Relaxed surfaces of Cs6K3AlSb4 (P63/mmc)

Miller indices refer to the conventional cell with roughly a = 11.0 Å, c = 11.6 Å. A slab's termination, or an adsorbate's site, needn't be the most stable one. Unless it was free, the lattice is the bulk crystal's, which may come from another functional.

A (10-12) slab (4 Al, 24 Cs, 12 K and 16 Sb atoms), relaxed in r2SCAN+rVV10 with the first 22 atoms held:
56
Lattice="10.948 0 0 0 22.1582 0 0 0 26.2293" pbc="T T F"
Cs 2.036 18.023 11.271
Cs 8.912 18.023 11.271
Al 5.474 13.083 11.48
K 5.474 1.236 11.944
Cs 3.438 7.45 12.107
Cs 7.51 7.45 12.107
Cs 0 5.246 12.298
K 1.96 11.347 12.529
K 8.988 11.347 12.529
Sb 5.474 10.816 12.85
Cs 0 15.006 13.095
Cs 5.474 16.83 13.134
Sb 0 21.021 13.379
K 3.514 20.489 13.7
K 7.434 20.489 13.7
Cs 5.474 4.432 13.932
Cs 2.036 2.228 14.122
Cs 8.912 2.228 14.122
K 0 8.442 14.285
Al 0 18.753 14.75
Cs 3.438 13.813 14.959
Cs 7.51 13.813 14.959
Cs 5.474 1.557 8.086
K 2.176 6.245 8.619
K 8.772 6.245 8.619
Sb 5.474 7.167 8.8
Cs 0 12.905 9.107
Cs 3.416 10.362 9.18
Cs 7.532 10.362 9.18
K 5.474 16.347 9.263
Al 5.474 4.8 9.908
Cs 2.114 22.134 10.151
Cs 8.834 22.134 10.151
Sb 0 8.912 10.513
Sb 3.206 3.552 10.555
Sb 7.742 3.552 10.555
Sb 5.474 19.986 10.628
Sb 3.162 14.242 10.903
Sb 7.786 14.242 10.903
Sb 2.312 17.595 15.327
Sb 8.636 17.595 15.327
Sb 0 11.85 15.601
Sb 5.474 0.766 15.716
Sb 2.268 6.126 15.675
Sb 8.68 6.126 15.675
Cs 3.36 9.702 16.078
Cs 7.588 9.702 16.078
Al 0 4.878 16.321
K 0 15.49 16.967
Cs 2.058 21.474 17.049
Cs 8.89 21.474 17.049
Cs 5.474 18.931 17.122
Sb 0 2.511 17.429
K 3.298 3.433 17.61
K 7.65 3.433 17.61
Cs 0 8.121 18.143

A (10-12) slab with C added as an adsorbate (4 Al, 1 C, 24 Cs, 12 K and 16 Sb atoms, net moment 2 μB), relaxed in r2SCAN+rVV10 with the first 36 atoms held:
57
Lattice="10.948 0 0 0 22.1582 0 0 0 26.2293" pbc="T T F"
Cs 5.474 1.557 6.836
K 2.176 6.245 7.369
K 8.772 6.245 7.369
Sb 5.474 7.167 7.55
Cs 3.416 10.362 7.93
Cs 7.532 10.362 7.93
Cs 0 12.905 7.857
K 5.474 16.347 8.013
Al 5.474 4.8 8.658
Cs 2.114 22.134 8.901
Cs 8.834 22.134 8.901
Sb 3.206 3.552 9.305
Sb 7.742 3.552 9.305
Sb 0 8.912 9.263
Sb 5.474 19.986 9.378
Sb 3.162 14.242 9.653
Sb 7.786 14.242 9.653
Cs 2.036 18.023 10.021
Cs 8.912 18.023 10.021
Al 5.474 13.083 10.23
K 5.474 1.236 10.694
Cs 3.438 7.45 10.857
Cs 7.51 7.45 10.857
Cs 0 5.246 11.048
K 1.96 11.347 11.279
K 8.988 11.347 11.279
Sb 5.474 10.816 11.6
Cs 0 15.006 11.845
Cs 5.474 16.83 11.884
Sb 0 21.021 12.129
K 3.514 20.489 12.45
K 7.434 20.489 12.45
Cs 5.474 4.432 12.682
Cs 2.036 2.228 12.872
Cs 8.912 2.228 12.872
K 0 8.442 13.035
Al 10.937 18.74 13.502
Cs 3.287 13.961 13.591
Cs 7.609 13.795 13.735
Sb 2.302 17.616 14.103
Sb 8.624 17.599 14.08
Sb 8.671 6.023 14.335
Sb 10.884 11.906 14.318
Sb 5.446 0.786 14.438
C 1.528 5.452 14.45
Sb 3.03 6.822 14.641
Cs 7.356 9.448 14.799
Al 10.816 4.658 15.001
Cs 3.294 10.402 15.124
K 10.922 15.525 15.752
Cs 8.854 21.421 15.802
Cs 2.074 21.473 15.826
Cs 5.463 18.921 15.874
K 3.139 3.638 16.24
Sb 10.877 2.413 16.284
K 7.542 3.366 16.345
Cs 0.12 7.737 16.882

A (10-12) slab with C added as an adsorbate (4 Al, 1 C, 24 Cs, 12 K and 16 Sb atoms), relaxed in r2SCAN+rVV10 with the first 36 atoms held:
57
Lattice="10.948 0 0 0 22.1582 0 0 0 26.2293" pbc="T T F"
Cs 5.474 1.557 6.836
K 2.176 6.245 7.369
K 8.772 6.245 7.369
Sb 5.474 7.167 7.55
Cs 3.416 10.362 7.93
Cs 7.532 10.362 7.93
Cs 0 12.905 7.857
K 5.474 16.347 8.013
Al 5.474 4.8 8.658
Cs 2.114 22.134 8.901
Cs 8.834 22.134 8.901
Sb 3.206 3.552 9.305
Sb 7.742 3.552 9.305
Sb 0 8.912 9.263
Sb 5.474 19.986 9.378
Sb 3.162 14.242 9.653
Sb 7.786 14.242 9.653
Cs 2.036 18.023 10.021
Cs 8.912 18.023 10.021
Al 5.474 13.083 10.23
K 5.474 1.236 10.694
Cs 3.438 7.45 10.857
Cs 7.51 7.45 10.857
Cs 0 5.246 11.048
K 1.96 11.347 11.279
K 8.988 11.347 11.279
Sb 5.474 10.816 11.6
Cs 0 15.006 11.845
Cs 5.474 16.83 11.884
Sb 0 21.021 12.129
K 3.514 20.489 12.45
K 7.434 20.489 12.45
Cs 5.474 4.432 12.682
Cs 2.036 2.228 12.872
Cs 8.912 2.228 12.872
K 0 8.442 13.035
Al 0.023 18.738 13.505
Cs 3.342 13.83 13.706
Cs 7.657 13.857 13.681
Sb 2.341 17.626 14.11
Sb 8.658 17.613 14.101
Sb 0.057 11.923 14.282
Sb 2.2 5.847 14.372
Sb 8.428 6.25 14.443
Sb 5.561 0.756 14.517
Cs 3.331 9.594 14.835
Al 10.653 5.046 14.972
Cs 7.791 9.887 15.069
K 0.034 15.521 15.741
Cs 9.06 21.541 15.749
Cs 2.18 21.449 15.81
Cs 5.544 18.926 15.899
Sb 0.165 2.624 16.111
K 7.677 3.416 16.372
K 3.454 3.412 16.504
C 0.936 4.768 16.471
Cs 0.316 7.403 17.367

A (10-12) slab with C added as an adsorbate (4 Al, 1 C, 24 Cs, 12 K and 16 Sb atoms, net moment 2 μB), relaxed in r2SCAN+rVV10 with the first 36 atoms held:
57
Lattice="10.948 0 0 0 22.1582 0 0 0 26.2293" pbc="T T F"
Cs 5.474 1.557 6.836
K 2.176 6.245 7.369
K 8.772 6.245 7.369
Sb 5.474 7.167 7.55
Cs 3.416 10.362 7.93
Cs 7.532 10.362 7.93
Cs 0 12.905 7.857
K 5.474 16.347 8.013
Al 5.474 4.8 8.658
Cs 2.114 22.134 8.901
Cs 8.834 22.134 8.901
Sb 3.206 3.552 9.305
Sb 7.742 3.552 9.305
Sb 0 8.912 9.263
Sb 5.474 19.986 9.378
Sb 3.162 14.242 9.653
Sb 7.786 14.242 9.653
Cs 2.036 18.023 10.021
Cs 8.912 18.023 10.021
Al 5.474 13.083 10.23
K 5.474 1.236 10.694
Cs 3.438 7.45 10.857
Cs 7.51 7.45 10.857
Cs 0 5.246 11.048
K 1.96 11.347 11.279
K 8.988 11.347 11.279
Sb 5.474 10.816 11.6
Cs 0 15.006 11.845
Cs 5.474 16.83 11.884
Sb 0 21.021 12.129
K 3.514 20.489 12.45
K 7.434 20.489 12.45
Cs 5.474 4.432 12.682
Cs 2.036 2.228 12.872
Cs 8.912 2.228 12.872
K 0 8.442 13.035
C 10.946 12.316 13.23
Al 0 18.736 13.505
Cs 3.059 13.712 13.725
Cs 7.891 13.712 13.726
Sb 2.312 17.6 14.111
Sb 8.636 17.599 14.112
Sb 2.26 6.092 14.406
Sb 8.686 6.096 14.409
Sb 5.474 0.76 14.463
Cs 3.452 9.566 14.886
Cs 7.506 9.574 14.885
Al 10.946 4.843 15.056
Sb 0.005 11.525 15.178
Cs 2.058 21.466 15.8
Cs 8.887 21.467 15.801
K 0.001 15.693 15.88
Cs 5.474 18.916 15.887
Sb 10.947 2.502 16.205
K 3.309 3.401 16.346
K 7.638 3.403 16.346
Cs 0.002 7.923 17.055

A (10-12) slab (4 Al, 24 Cs, 12 K and 16 Sb atoms), relaxed in r2SCAN+rVV10 with the first 36 atoms held:
56
Lattice="10.948 0 0 0 22.1582 0 0 0 26.2293" pbc="T T F"
Cs 5.474 1.557 6.836
K 2.176 6.245 7.369
K 8.772 6.245 7.369
Sb 5.474 7.167 7.55
Cs 3.416 10.362 7.93
Cs 7.532 10.362 7.93
Cs 0 12.905 7.857
K 5.474 16.347 8.013
Al 5.474 4.8 8.658
Cs 2.114 22.134 8.901
Cs 8.834 22.134 8.901
Sb 3.206 3.552 9.305
Sb 7.742 3.552 9.305
Sb 0 8.912 9.263
Sb 5.474 19.986 9.378
Sb 3.162 14.242 9.653
Sb 7.786 14.242 9.653
Cs 2.036 18.023 10.021
Cs 8.912 18.023 10.021
Al 5.474 13.083 10.23
K 5.474 1.236 10.694
Cs 3.438 7.45 10.857
Cs 7.51 7.45 10.857
Cs 0 5.246 11.048
K 1.96 11.347 11.279
K 8.988 11.347 11.279
Sb 5.474 10.816 11.6
Cs 0 15.006 11.845
Cs 5.474 16.83 11.884
Sb 0 21.021 12.129
K 3.514 20.489 12.45
K 7.434 20.489 12.45
Cs 5.474 4.432 12.682
Cs 2.036 2.228 12.872
Cs 8.912 2.228 12.872
K 0 8.442 13.035
Al 0 18.735 13.498
Cs 3.299 13.828 13.716
Cs 7.646 13.83 13.711
Sb 2.311 17.597 14.087
Sb 8.636 17.598 14.088
Sb 2.266 6.126 14.429
Sb 8.677 6.134 14.434
Sb 0.001 11.834 14.364
Sb 5.473 0.759 14.461
Cs 3.378 9.694 14.822
Cs 7.582 9.713 14.831
Al 10.944 4.88 15.074
K -0.001 15.534 15.759
Cs 2.054 21.473 15.795
Cs 8.891 21.475 15.797
Cs 5.474 18.937 15.873
Sb 10.947 2.511 16.179
K 3.298 3.429 16.355
K 7.648 3.429 16.356
Cs 0.006 8.129 16.894

A (10-12) slab (4 Al, 24 Cs, 12 K and 16 Sb atoms), relaxed in HSE06+D4 with the first 36 atoms held:
56
Lattice="10.948 0 0 0 22.1582 0 0 0 26.2293" pbc="T T F"
Cs 5.474 1.557 6.836
K 2.176 6.245 7.369
K 8.772 6.245 7.369
Sb 5.474 7.167 7.55
Cs 3.416 10.362 7.93
Cs 7.532 10.362 7.93
Cs 0 12.905 7.857
K 5.474 16.347 8.013
Al 5.474 4.8 8.658
Cs 2.114 22.134 8.901
Cs 8.834 22.134 8.901
Sb 3.206 3.552 9.305
Sb 7.742 3.552 9.305
Sb 0 8.912 9.263
Sb 5.474 19.986 9.378
Sb 3.162 14.242 9.653
Sb 7.786 14.242 9.653
Cs 2.036 18.023 10.021
Cs 8.912 18.023 10.021
Al 5.474 13.083 10.23
K 5.474 1.236 10.694
Cs 3.438 7.45 10.857
Cs 7.51 7.45 10.857
Cs 0 5.246 11.048
K 1.96 11.347 11.279
K 8.988 11.347 11.279
Sb 5.474 10.816 11.6
Cs 0 15.006 11.845
Cs 5.474 16.83 11.884
Sb 0 21.021 12.129
K 3.514 20.489 12.45
K 7.434 20.489 12.45
Cs 5.474 4.432 12.682
Cs 2.036 2.228 12.872
Cs 8.912 2.228 12.872
K 0 8.442 13.035
Al 0 18.743 13.495
Cs 3.282 13.834 13.736
Cs 7.666 13.834 13.736
Sb 2.302 17.605 14.089
Sb 8.646 17.605 14.089
Sb 2.268 6.132 14.441
Sb 8.68 6.132 14.441
Sb 0 11.841 14.369
Sb 5.474 0.744 14.461
Cs 3.345 9.711 14.833
Cs 7.603 9.711 14.833
Al 0 4.89 15.043
K 0 15.553 15.77
Cs 2.065 21.49 15.823
Cs 8.883 21.49 15.823
Cs 5.474 18.939 15.898
Sb 0 2.528 16.161
K 3.274 3.447 16.414
K 7.674 3.447 16.414
Cs 0 8.057 16.936
